Relaxed structures: Ca3Lu4O9

One point defect at a time was put into Ca3Lu4O9: Lu vacancy (site 1 of 4); Lu vacancy (site 4 of 4); Lu interstitial. The perfect cell has 32 atoms. Its lattice was held, and the atoms relaxed.

Ca3Lu4O9 (R3), relaxed in r2SCAN:
{"group": "R3", "cell": {"a": 5.705, "c": 24.493}, "sites": [["Ca", "3a", 0, 0, 0.0011], ["Ca", "3a", 0, 0, 0.176], ["Ca", "3a", 0, 0, 0.5624], ["Lu", "3a", 0, 0, 0.3065], ["Lu", "3a", 0, 0, 0.4319], ["Lu", "3a", 0, 0, 0.7442], ["Lu", "3a", 0, 0, 0.8713], ["O", "9b", 0.0246, 0.7167, 0.3711], ["O", "9b", 0.0575, 0.7159, 0.92], ["O", "9b", 0.0585, 0.3444, 0.4803]]}

Ca3Lu4O9 (R3), relaxed in PBEsol:
{"group": "R3", "cell": {"a": 5.68, "c": 24.379}, "sites": [["Ca", "3a", 0, 0, 0.0015], ["Ca", "3a", 0, 0, 0.1759], ["Ca", "3a", 0, 0, 0.5627], ["Lu", "3a", 0, 0, 0.3064], ["Lu", "3a", 0, 0, 0.4319], ["Lu", "3a", 0, 0, 0.7442], ["Lu", "3a", 0, 0, 0.8714], ["O", "9b", 0.0241, 0.7164, 0.371], ["O", "9b", 0.0568, 0.7146, 0.92], ["O", "9b", 0.0582, 0.345, 0.4802]]}

A neutral Lu vacancy (site 1 of 4) in Ca3Lu4O9 (R3), 32-atom cell, spin-polarized, relaxed in r2SCAN:
31
Lattice="5.705 0 0 -2.8525 -4.9407 0 -2.8525 1.6469 -16.3285" pbc="T T T"
Ca 0 -3.294 -16.214
Ca 0 0 -15.29
O -1.705 -3.205 -14.309
O 0.929 -1.862 -14.309
O -2.077 0.126 -14.309
Lu 0 -3.294 -13.015
Ca -2.853 -1.647 -12.878
O -4.036 -3.354 -11.621
O -0.782 -1.818 -11.621
O 1.966 0.232 -11.621
Lu 0 0 -10.681
Lu 0 -3.294 -9.96
O -1.93 -3.581 -9.067
O 0.716 -1.478 -9.067
O -1.638 0.119 -9.067
Ca -2.853 -1.647 -8.31
Lu 0 0 -7.479
O -2.186 -3.352 -6.14
O 1.043 -1.371 -6.14
O 3.996 -0.217 -6.14
Ca 0 -3.294 -5.317
Lu 2.853 -1.647 -5.068
Ca 0 0 -4.211
O 1.73 -2.975 -3.552
O -1.141 -1.955 -3.552
O 2.264 -0.011 -3.552
Lu 2.853 -1.647 -2.091
Lu 0 -3.294 -1.975
O -1.872 -3.113 -0.89
O 1.093 -1.763 -0.89
O 3.632 -0.065 -0.89

A neutral Lu vacancy (site 1 of 4) in Ca3Lu4O9 (R3), 32-atom cell, spin-polarized, relaxed in PBEsol:
31
Lattice="5.6798 0 0 -2.8399 -4.9188 0 -2.8399 1.6396 -16.2528" pbc="T T T"
Ca 0 -3.279 -16.119
Ca 0 0 -15.164
O -1.69 -3.191 -14.234
O 0.921 -1.86 -14.234
O -2.072 0.132 -14.234
Lu 0 -3.279 -12.967
Ca -2.84 -1.64 -12.872
O -4.018 -3.324 -11.539
O -0.792 -1.817 -11.539
O 1.97 0.223 -11.539
Lu 0 0 -10.637
Lu 0 -3.279 -9.921
O -1.925 -3.568 -9.018
O 0.712 -1.468 -9.018
O -1.627 0.117 -9.018
Ca -2.84 -1.64 -8.317
Lu 0 0 -7.444
O -2.168 -3.344 -6.105
O 1.027 -1.369 -6.105
O 3.98 -0.205 -6.105
Ca 0 -3.279 -5.295
Lu 2.84 -1.64 -5.052
Ca 0 0 -4.187
O 1.719 -2.956 -3.55
O -1.139 -1.952 -3.55
O 2.261 -0.01 -3.55
Lu 2.84 -1.64 -2.075
Lu 0 -3.279 -1.967
O -1.865 -3.11 -0.905
O 1.08 -1.749 -0.905
O 3.626 -0.061 -0.905

A neutral Lu vacancy (site 4 of 4) in Ca3Lu4O9 (R3), 32-atom cell, spin-polarized, relaxed in r2SCAN:
31
Lattice="5.705 0 0 -2.8525 -4.9407 0 -2.8525 1.6469 -16.3285" pbc="T T T"
Ca 0 -3.294 -15.903
Lu -2.853 -1.647 -15.762
O -1.898 -3.061 -14.488
O 1.15 -1.767 -14.488
O -2.105 -0.113 -14.488
Ca 0 0 -13.553
Ca -2.853 -1.647 -12.592
O -3.874 -3.498 -11.674
O -0.739 -1.606 -11.674
O 1.76 0.163 -11.674
Lu 0 0 -10.488
Lu 0 -3.294 -10.43
O -1.848 -3.58 -9.09
O 0.677 -1.55 -9.09
O -1.681 0.189 -9.09
Ca -2.853 -1.647 -8.34
Lu 0 0 -7.48
O -2.21 -3.34 -6.196
O 1.065 -1.357 -6.196
O 3.997 -0.244 -6.196
Ca 0 -3.294 -5.671
Lu 2.853 -1.647 -5.025
Ca 0 0 -4.256
O 1.792 -2.99 -3.596
O -1.159 -1.894 -3.596
O 2.22 -0.057 -3.596
Lu 0 -3.294 -2.434
Lu 2.853 -1.647 -1.865
O 0.763 -4.809 -0.929
O -1.693 -3.197 -0.929
O 0.93 -1.876 -0.929

A neutral Lu vacancy (site 4 of 4) in Ca3Lu4O9 (R3), 32-atom cell, spin-polarized, relaxed in PBEsol:
31
Lattice="5.6798 0 0 -2.8399 -4.9188 0 -2.8399 1.6396 -16.2528" pbc="T T T"
Ca 0 -3.279 -15.781
Lu -2.84 -1.64 -15.68
O -1.897 -3.039 -14.414
O 1.156 -1.757 -14.414
O -2.1 -0.123 -14.414
Ca 0 0 -13.535
Ca -2.84 -1.64 -12.555
O -3.859 -3.477 -11.607
O -0.739 -1.604 -11.607
O 1.759 0.162 -11.607
Lu 0 -3.279 -10.383
Lu 0 0 -10.446
O -1.839 -3.566 -9.039
O 0.671 -1.543 -9.039
O -1.672 0.191 -9.039
Ca -2.84 -1.64 -8.328
Lu 0 0 -7.44
O -2.19 -3.327 -6.167
O 1.053 -1.359 -6.167
O 3.976 -0.232 -6.167
Ca 0 -3.279 -5.621
Lu 2.84 -1.64 -5.01
Ca 0 0 -4.222
O 1.781 -2.975 -3.592
O -1.154 -1.889 -3.592
O 2.213 -0.055 -3.592
Lu 0 -3.279 -2.415
Lu 2.84 -1.64 -1.858
O 0.762 -4.786 -0.939
O -1.686 -3.186 -0.939
O 0.924 -1.866 -0.939

A neutral Lu interstitial in Ca3Lu4O9 (R3), 32-atom cell, spin-polarized, relaxed in PBEsol (doubtful):
33
Lattice="5.6798 0 0 -2.8399 -4.9188 0 -2.8399 1.6396 -16.2528" pbc="T T T"
Ca -3.948 -3.277 -15.803
Lu -1.021 -1.7 -15.808
Lu 1.809 0.045 -15.802
O -1.939 -3.183 -14.359
O 0.869 -1.659 -14.344
O -2.146 -0.086 -14.332
Ca -0.135 0.034 -13.288
Lu -0.11 -3.263 -13.121
Ca -2.965 -1.618 -12.659
O -4.098 -3.467 -11.699
O -0.795 -1.693 -11.708
O 1.69 0.288 -11.702
Lu -0.123 0.008 -10.448
Lu -0.129 -3.271 -10.03
O -2.012 -3.529 -9.028
O 0.591 -1.511 -9.031
O -1.805 0.139 -9.038
Ca 2.709 -1.633 -8.23
Lu -0.142 0.001 -7.427
O -2.322 -3.332 -6.168
O 0.886 -1.374 -6.164
O 3.818 -0.22 -6.179
Ca -0.15 -3.282 -5.487
Lu 2.688 -1.642 -5.071
Ca -0.154 -0.002 -4.218
O 1.594 -2.973 -3.618
O -1.289 -1.922 -3.613
O 2.075 -0.027 -3.619
Lu -0.146 -3.289 -2.303
Lu 2.694 -1.624 -2.108
O -1.946 -3.163 -0.951
O 3.621 0.042 -0.978
O 0.809 -1.83 -0.939
